Relaxed structures: Fd-3m Mg2GeO4(110) on I4/mcm SrS2(112)

1 cell of Mg2GeO4(110) on 1 of SrS2(112), with [1-10] along [11-1]; the film is strained by +5.0% and −0.9% in the plane and −1.0% along its normal. The learned potential PET-MAD placed the film on the substrate, for up to three pairs of terminations. DFT then relaxed up to 6 Å on each side of the interface, with the rest of the substrate held and the rest of the film rigid, and the same atoms of each slab alone.

The interface (14 Ge, 28 Mg, 56 O, 28 S and 14 Sr atoms), relaxed in r2SCAN+rVV10:
140
Lattice="5.7617 0 0 0 8.6307 0 0 0 53.76" pbc="T T F"
S 4.644 6.473 6.653
S 3.701 1.102 7.376
S 3.706 3.219 7.376
Sr 0.785 4.351 7.47
Sr 0.781 8.599 7.471
S 3.04 6.478 8.018
S 1.259 2.158 9.549
Sr 3.385 0.006 10.233
Sr 3.382 4.313 10.232
S 0.512 5.419 10.256
S 0.517 7.526 10.256
S 5.45 2.159 10.962
S 3.808 6.473 12.41
Sr 0.14 0 13.107
S 3.021 1.106 13.107
S 3.021 3.209 13.107
Sr 0.14 4.315 13.107
S 2.234 6.473 13.803
S 0.576 2.158 15.269
Sr 2.67 0 15.966
Sr 2.67 4.315 15.966
S 5.551 5.422 15.966
S 5.551 7.524 15.966
S 4.763 2.158 16.663
S 3.106 6.473 18.129
Sr 5.199 0 18.825
S 2.319 1.106 18.825
S 2.319 3.209 18.825
Sr 5.199 4.315 18.825
S 1.531 6.473 19.522
S 5.642 2.174 20.95
Sr 1.982 4.264 21.527
Sr 2.031 0.085 21.727
S 4.785 5.45 21.748
S 4.856 7.571 21.748
S 4.09 2.213 22.378
S 1.533 3.322 24.256
S 1.631 1.219 24.422
Sr 4.522 4.331 24.547
S 3.28 6.737 25.809
Sr 4.483 0.9 25.92
S 1.182 6.411 26.021
O 3.639 3.095 26.595
Mg 1.675 3.869 26.697
O 0.564 2.32 27.027
O 5.403 0.101 28.178
O 2.468 0.243 28.171
Ge 4.056 3.667 28.211
O 5.445 4.748 28.171
Ge 1.026 1.253 28.298
O 2.58 4.706 28.308
Mg 5.442 6.745 28.337
Mg 2.515 6.795 28.295
Mg 3.948 0.324 29.539
O 4.026 2.458 29.543
Mg 1.1 4.59 29.624
O 1.117 2.428 29.68
O 1.108 6.761 29.707
O 3.968 6.773 29.674
O 2.538 0.307 31.07
O 5.426 0.306 31.056
Mg 5.429 2.445 31.075
Mg 2.558 2.458 31.066
O 2.555 4.592 31.096
O 5.401 4.602 31.069
Ge 3.972 5.675 31.092
Ge 1.101 7.875 31.104
Mg 3.983 0.294 32.514
O 1.104 2.441 32.517
O 3.983 2.463 32.516
Mg 1.103 4.61 32.516
O 1.103 6.778 32.513
O 3.985 6.756 32.513
O 2.541 0.303 33.953
O 5.427 0.306 33.953
Ge 1.104 1.372 33.954
Ge 3.984 3.531 33.954
O 2.546 4.599 33.955
O 5.422 4.6 33.954
Mg 2.544 6.767 33.954
Mg 5.424 6.768 33.954
Mg 3.984 0.294 35.393
O 1.104 2.441 35.391
O 3.983 2.462 35.391
Mg 1.103 4.61 35.392
O 1.102 6.779 35.394
O 3.985 6.757 35.395
O 2.541 0.284 36.832
O 5.426 0.283 36.832
Mg 2.544 2.453 36.832
Mg 5.425 2.451 36.832
O 2.546 4.622 36.831
O 5.422 4.619 36.831
Ge 3.985 5.688 36.832
Ge 1.103 7.847 36.831
Mg 3.983 0.294 38.27
O 1.104 2.441 38.273
O 3.983 2.463 38.272
Mg 1.103 4.61 38.271
O 1.103 6.778 38.268
O 3.985 6.756 38.269
O 2.541 0.303 39.709
O 5.427 0.306 39.709
Ge 1.104 1.372 39.71
Ge 3.984 3.531 39.709
O 2.546 4.599 39.71
O 5.422 4.6 39.71
Mg 2.544 6.767 39.709
Mg 5.424 6.768 39.709
Mg 3.984 0.294 41.149
O 1.104 2.441 41.147
O 3.983 2.462 41.146
Mg 1.103 4.61 41.148
O 1.102 6.779 41.15
O 3.985 6.757 41.151
Ge 3.977 5.625 42.523
Ge 1.093 7.915 42.531
O 2.545 0.329 42.605
O 5.417 0.335 42.597
Mg 5.436 2.445 42.623
Mg 2.549 2.454 42.62
O 2.55 4.56 42.584
O 5.416 4.574 42.597
O 1.09 6.71 43.851
O 3.955 6.752 43.89
O 1.122 2.407 44.061
Mg 1.121 4.532 44.096
Mg 3.923 0.462 44.24
O 4.032 2.55 44.182
Mg 2.508 6.819 45.132
Mg 5.409 6.752 45.114
O 5.421 0.009 45.422
O 2.395 0.102 45.476
Ge 0.984 1.183 45.475
O 2.559 4.87 45.523
Ge 4.095 3.697 45.606
O 5.483 4.824 45.574
O 0.637 2.231 46.768
Mg 1.775 3.67 46.955
O 3.586 3.093 47.111

The strained slab of Fd-3m Mg2GeO4(110) alone (14 Ge, 28 Mg and 56 O atoms), relaxed in r2SCAN+rVV10:
98
Lattice="5.7617 0 0 0 8.6307 0 0 0 33.6" pbc="T T F"
O 4.373 3.101 6.517
Mg 0.432 3.678 6.68
O 1.554 2.221 6.845
Ge 3.871 3.697 8.029
O 2.486 4.828 8.061
O 5.406 4.877 8.116
O 2.545 0.015 8.21
O 5.563 0.111 8.158
Ge 1.218 1.189 8.155
Mg 2.559 6.756 8.518
Mg 5.459 6.827 8.498
Mg 4.038 0.462 9.401
O 3.938 2.554 9.451
Mg 1.086 4.543 9.542
O 1.087 2.418 9.563
O 4.013 6.758 9.744
O 1.116 6.719 9.781
O 2.551 0.34 11.034
O 5.426 0.335 11.027
Mg 2.533 2.453 11.013
Mg 5.421 2.459 11.014
O 2.553 4.581 11.032
O 5.42 4.567 11.046
Ge 3.993 5.63 11.113
Ge 1.113 7.92 11.106
Mg 3.985 0.3 12.485
O 1.105 2.447 12.488
O 3.984 2.469 12.487
Mg 1.105 4.615 12.486
O 1.104 6.784 12.483
O 3.986 6.762 12.484
O 2.542 0.309 13.924
O 5.428 0.312 13.924
Ge 1.105 1.378 13.924
Ge 3.985 3.537 13.924
O 2.547 4.605 13.925
O 5.423 4.606 13.924
Mg 2.545 6.773 13.924
Mg 5.426 6.774 13.924
Mg 3.986 0.3 15.364
O 1.105 2.447 15.361
O 3.985 2.468 15.361
Mg 1.104 4.616 15.363
O 1.103 6.785 15.365
O 3.986 6.763 15.365
O 2.542 0.29 16.802
O 5.428 0.289 16.803
Mg 2.545 2.459 16.802
Mg 5.426 2.457 16.802
O 2.547 4.627 16.801
O 5.423 4.624 16.802
Ge 3.986 5.694 16.802
Ge 1.104 7.853 16.802
Mg 3.985 0.3 18.241
O 1.105 2.447 18.243
O 3.984 2.469 18.242
Mg 1.105 4.615 18.242
O 1.104 6.784 18.239
O 3.986 6.762 18.239
O 2.542 0.309 19.68
O 5.428 0.312 19.679
Ge 1.105 1.378 19.68
Ge 3.985 3.537 19.68
O 2.547 4.605 19.681
O 5.423 4.606 19.68
Mg 2.545 6.773 19.68
Mg 5.426 6.774 19.68
Mg 3.986 0.3 21.12
O 1.105 2.447 21.117
O 3.985 2.468 21.117
Mg 1.104 4.616 21.118
O 1.103 6.785 21.12
O 3.986 6.763 21.121
Ge 3.978 5.631 22.494
Ge 1.094 7.92 22.501
O 2.546 0.335 22.576
O 5.418 0.341 22.567
Mg 2.55 2.46 22.591
Mg 5.438 2.451 22.593
O 2.551 4.566 22.554
O 5.417 4.579 22.567
O 1.091 6.716 23.822
O 3.956 6.758 23.861
O 1.123 2.413 24.032
Mg 1.122 4.538 24.066
Mg 3.924 0.468 24.21
O 4.033 2.556 24.152
Mg 2.509 6.825 25.103
Mg 5.41 6.758 25.084
O 5.423 0.015 25.392
O 2.396 0.108 25.447
Ge 0.985 1.189 25.445
O 5.484 4.83 25.544
O 2.56 4.876 25.494
Ge 4.096 3.703 25.576
O 0.638 2.237 26.739
Mg 1.776 3.676 26.925
O 3.587 3.099 27.082

The interface (14 Ge, 28 Mg, 56 O, 28 S and 14 Sr atoms), relaxed in r2SCAN+rVV10:
140
Lattice="5.7617 0 0 0 8.6307 0 0 0 53.76" pbc="T T F"
S 4.644 6.473 6.902
S 3.701 1.102 7.625
S 3.706 3.219 7.625
Sr 0.785 4.351 7.719
Sr 0.781 8.599 7.72
S 3.04 6.478 8.266
S 1.259 2.158 9.798
Sr 3.385 0.006 10.482
Sr 3.382 4.313 10.481
S 0.512 5.419 10.505
S 0.517 7.526 10.505
S 5.45 2.159 11.211
S 3.808 6.473 12.659
Sr 0.14 0 13.355
S 3.021 1.106 13.355
S 3.021 3.209 13.355
Sr 0.14 4.315 13.355
S 2.234 6.473 14.052
S 0.576 2.158 15.518
Sr 2.67 0 16.215
Sr 2.67 4.315 16.215
S 5.551 5.422 16.215
S 5.551 7.524 16.215
S 4.763 2.158 16.911
S 3.106 6.473 18.378
Sr 5.199 0 19.074
S 2.319 1.106 19.074
S 2.319 3.209 19.074
Sr 5.199 4.315 19.074
S 1.531 6.473 19.771
S 5.677 2.143 21.155
Sr 2.009 8.623 21.916
Sr 1.952 4.321 21.952
S 4.82 5.381 22.018
S 4.854 7.494 21.951
S 4.029 2.202 22.46
Sr 4.739 0.325 24.61
S 2.576 6.544 24.633
S 1.788 1.029 24.694
S 1.534 3.124 24.659
Sr 4.459 4.111 24.9
S 0.921 6.104 25.864
O 4.257 0.44 26.848
O 4.201 5.12 26.976
Mg 4.118 7.068 26.984
Mg 2.845 0.946 28.178
O 2.776 2.946 28.213
O 5.545 2.933 28.208
Ge 1.238 6.373 28.241
Mg 5.509 0.913 28.289
Ge 4.162 4.012 28.335
O 2.656 7.399 28.251
O 5.58 7.38 28.344
Mg 1.279 3.036 29.507
O 1.265 5.164 29.535
O 1.29 0.856 29.605
O 4.137 0.851 29.746
O 4.138 5.199 29.701
Mg 4.122 7.384 29.729
Ge 4.139 1.983 31.116
O 2.7 3.045 31.082
O 5.582 3.04 31.074
Mg 2.7 5.17 31.092
Mg 5.583 5.178 31.088
O 2.664 7.33 31.105
O 5.61 7.341 31.114
Ge 1.26 8.439 31.075
O 1.259 0.862 32.526
O 4.139 0.883 32.525
Mg 1.258 3.031 32.527
O 1.258 5.2 32.529
O 4.14 5.178 32.53
Mg 4.14 7.346 32.528
Mg 2.699 0.874 33.966
Mg 5.58 0.872 33.966
O 2.701 3.042 33.966
O 5.577 3.039 33.966
Ge 4.14 4.109 33.966
Ge 1.258 6.268 33.966
O 2.696 7.336 33.967
O 5.582 7.335 33.967
O 1.26 0.862 35.407
O 4.138 0.884 35.407
Mg 1.259 3.03 35.406
O 1.258 5.199 35.403
O 4.14 5.177 35.404
Mg 4.139 7.346 35.405
Ge 4.139 1.952 36.844
O 2.701 3.02 36.845
O 5.577 3.021 36.844
Mg 2.699 5.188 36.844
Mg 5.58 5.189 36.844
O 2.696 7.355 36.844
O 5.582 7.358 36.843
Ge 1.26 8.424 36.844
O 1.259 0.862 38.282
O 4.139 0.883 38.281
Mg 1.258 3.031 38.283
O 1.258 5.2 38.284
O 4.14 5.178 38.285
Mg 4.14 7.346 38.284
Mg 2.699 0.874 39.722
Mg 5.58 0.872 39.722
O 2.701 3.042 39.721
O 5.577 3.039 39.722
Ge 4.14 4.109 39.722
Ge 1.258 6.268 39.722
O 2.696 7.336 39.722
O 5.582 7.335 39.723
O 1.26 0.862 41.163
O 4.138 0.884 41.162
Mg 1.259 3.03 41.162
O 1.258 5.199 41.159
O 4.14 5.177 41.159
Mg 4.139 7.346 41.16
Ge 4.138 1.976 42.592
O 2.695 3.025 42.59
O 5.583 3.024 42.589
Mg 2.737 5.114 42.584
Mg 5.542 5.115 42.584
O 2.644 7.342 42.644
O 5.632 7.344 42.642
Ge 1.258 8.485 42.623
O 4.138 0.845 43.951
O 1.258 5.113 43.993
O 4.139 5.236 44.031
Mg 4.139 7.386 44.024
O 1.259 0.847 44.134
Mg 1.259 3.028 44.184
Ge 1.262 6.49 45.004
Mg 2.84 1.024 45.513
Mg 5.443 1.02 45.506
O 2.758 3.004 45.454
O 5.519 3.001 45.451
Ge 4.14 4.1 45.54
O 2.651 7.345 45.483
O 5.632 7.345 45.478
O 4.144 0.393 46.788
Mg 4.144 7.107 46.827
O 4.143 5.207 46.855

The strained slab of Fd-3m Mg2GeO4(110) alone (14 Ge, 28 Mg and 56 O atoms), relaxed in r2SCAN+rVV10:
98
Lattice="5.7617 0 0 0 8.6307 0 0 0 33.6" pbc="T T F"
O 4.153 5.205 6.786
Mg 4.152 7.115 6.78
O 4.151 0.405 6.864
Mg 2.85 1.03 8.132
Mg 5.454 1.028 8.132
Ge 4.151 4.104 8.105
O 2.768 3.009 8.192
O 5.534 3.008 8.192
O 2.661 7.331 8.158
O 5.642 7.332 8.159
Ge 1.271 6.479 8.628
O 1.271 0.848 9.517
Mg 1.27 3.03 9.463
O 4.151 5.233 9.618
Mg 4.151 7.379 9.604
O 4.151 0.849 9.69
O 1.27 5.113 9.656
O 2.663 7.345 11.005
O 5.639 7.345 11.005
Ge 1.27 8.479 11.023
Ge 4.151 1.975 11.055
O 2.708 3.023 11.055
O 5.593 3.023 11.055
Mg 2.747 5.118 11.061
Mg 5.555 5.119 11.06
O 1.271 0.861 12.481
O 4.15 0.883 12.481
Mg 1.269 3.03 12.482
O 1.269 5.199 12.484
O 4.152 5.177 12.485
Mg 4.151 7.345 12.483
Mg 2.71 0.873 13.922
Mg 5.592 0.872 13.922
O 2.713 3.042 13.921
O 5.589 3.039 13.921
Ge 4.152 4.108 13.922
Ge 1.27 6.267 13.922
O 2.708 7.335 13.922
O 5.593 7.334 13.922
O 1.271 0.862 15.363
O 4.15 0.884 15.362
Mg 1.27 3.03 15.361
O 1.27 5.198 15.358
O 4.151 5.176 15.359
Mg 4.15 7.345 15.36
Ge 4.151 1.952 16.799
O 2.712 3.019 16.8
O 5.588 3.02 16.8
Mg 2.711 5.187 16.8
Mg 5.591 5.188 16.8
O 2.708 7.354 16.799
O 5.593 7.357 16.799
Ge 1.271 8.423 16.8
O 1.271 0.861 18.237
O 4.15 0.883 18.236
Mg 1.269 3.03 18.238
O 1.269 5.199 18.24
O 4.152 5.177 18.241
Mg 4.151 7.345 18.239
Mg 2.71 0.873 19.677
Mg 5.592 0.872 19.677
O 2.713 3.042 19.677
O 5.589 3.039 19.677
Ge 4.152 4.108 19.678
Ge 1.27 6.267 19.677
O 2.708 7.335 19.678
O 5.593 7.334 19.678
O 1.271 0.862 21.119
O 4.15 0.884 21.118
Mg 1.27 3.03 21.117
O 1.27 5.198 21.114
O 4.151 5.176 21.115
Mg 4.15 7.345 21.116
Ge 4.15 1.975 22.548
O 2.706 3.024 22.546
O 5.595 3.024 22.545
Mg 2.748 5.114 22.539
Mg 5.553 5.114 22.539
O 2.655 7.341 22.6
O 5.644 7.343 22.598
Ge 1.269 8.484 22.579
O 4.149 0.845 23.906
O 1.269 5.113 23.949
O 4.151 5.236 23.987
Mg 4.15 7.386 23.98
O 1.271 0.846 24.09
Mg 1.27 3.027 24.14
Ge 1.274 6.49 24.96
O 2.769 3.004 25.41
O 5.53 3 25.406
O 2.663 7.345 25.438
O 5.644 7.344 25.433
Mg 2.852 1.023 25.468
Mg 5.455 1.019 25.462
Ge 4.152 4.099 25.496
O 4.155 0.392 26.744
O 4.154 5.207 26.81
Mg 4.155 7.107 26.783
